Relaxed structures: GaAs0.375Sb0.625/Al0.125Ga0.875As0.375Sb0.625 on GaAs0.375Sb0.625(001)

Each layer is strained to the substrate's lattice, and an alloy is one quasirandom cell.

A superlattice of the two layers (Al4As18Ga44Sb30), relaxed in r2SCAN:
96
Lattice="8.3962 0 0 0 8.3962 0 0 0 35.6413" pbc="T T T"
Ga 4.097 0.037 0.846
Ga 0.141 4.181 0.847
Ga 4.068 4.157 0.809
Ga 0.118 0.016 0.885
Sb 6.285 4.171 2.25
As 2.124 0.022 2.327
Sb 6.288 0.024 2.298
As 2.122 4.174 2.322
Ga 2.113 2.099 3.736
Ga 2.171 6.296 3.666
Ga 6.202 6.284 3.778
Ga 6.295 2.11 3.857
As 4.165 6.293 5.147
As 0.025 2.102 5.156
As 4.18 2.102 5.159
Sb 0.012 6.292 5.202
Ga 4.182 0.001 6.515
Ga 4.18 4.195 6.519
Ga 0.007 0.125 6.626
Ga 0.01 4.071 6.632
Sb 2.13 0.038 8.135
Sb 6.259 0.036 8.139
Sb 2.131 4.158 8.136
Sb 6.259 4.16 8.139
Ga 2.098 6.294 9.619
Ga 2.208 2.101 9.738
Ga 6.298 6.296 9.663
Ga 6.175 2.099 9.775
Sb 0.021 2.102 11.208
As 4.162 2.102 11.216
Sb 0.03 6.292 11.209
Sb 4.17 6.293 11.2
Ga 4.107 0.103 12.658
Ga 4.116 4.093 12.677
Ga 0.106 0.003 12.764
Ga 0.093 4.193 12.782
As 2.141 0.029 14.157
Sb 6.27 0.033 14.164
As 2.139 4.167 14.164
Sb 6.268 4.163 14.212
Ga 2.194 6.298 15.487
Ga 2.104 2.096 15.589
Ga 6.16 6.319 15.677
Ga 6.299 2.072 15.787
Sb 0.034 6.31 17.018
As 0.056 2.079 17.052
As 4.143 2.08 17.051
As 4.121 6.319 17.055
Al 4.085 0.015 18.442
Al 4.161 4.19 18.358
Ga 0.109 0.089 18.522
Ga 0.035 4.1 18.456
As 2.121 0.032 19.945
Sb 6.28 4.172 19.946
Sb 6.287 0.027 19.953
Sb 2.119 4.177 20.008
Ga 2.1 6.426 21.39
Ga 2.121 1.977 21.465
Ga 6.306 6.296 21.48
Ga 6.282 2.101 21.555
Sb 0.036 6.335 22.994
Sb 4.171 6.335 22.993
Sb 0.034 2.065 23.056
Sb 4.169 2.066 23.093
Ga 0.121 4.229 24.538
Ga 4.083 4.237 24.553
Ga 0.003 8.367 24.642
Ga 4.199 8.358 24.655
As 2.097 4.24 26.011
Sb 6.305 4.228 25.991
As 6.303 8.348 26.006
As 2.096 8.364 26.007
Ga 2.098 2.099 27.296
Ga 6.3 1.983 27.373
Ga 2.092 6.313 27.447
Ga 6.307 6.396 27.522
Sb 0.023 2.075 28.884
Sb 4.176 2.069 28.88
As 0.023 6.341 28.872
As 4.176 6.346 28.858
Al 4.213 4.326 30.26
Ga 8.383 4.316 30.278
Ga 0.095 8.297 30.389
Al 4.091 8.284 30.388
Sb 2.096 4.234 31.809
As 2.095 8.339 31.838
Sb 6.303 4.249 31.876
Sb 6.305 8.348 31.878
Ga 2.088 1.998 33.224
Ga 2.098 6.377 33.327
Ga 6.319 2.096 33.392
Ga 6.308 6.301 33.504
Sb 0.07 2.08 34.905
Sb 4.14 2.079 34.851
Sb 0.071 6.314 34.973
Sb 4.138 6.312 34.961
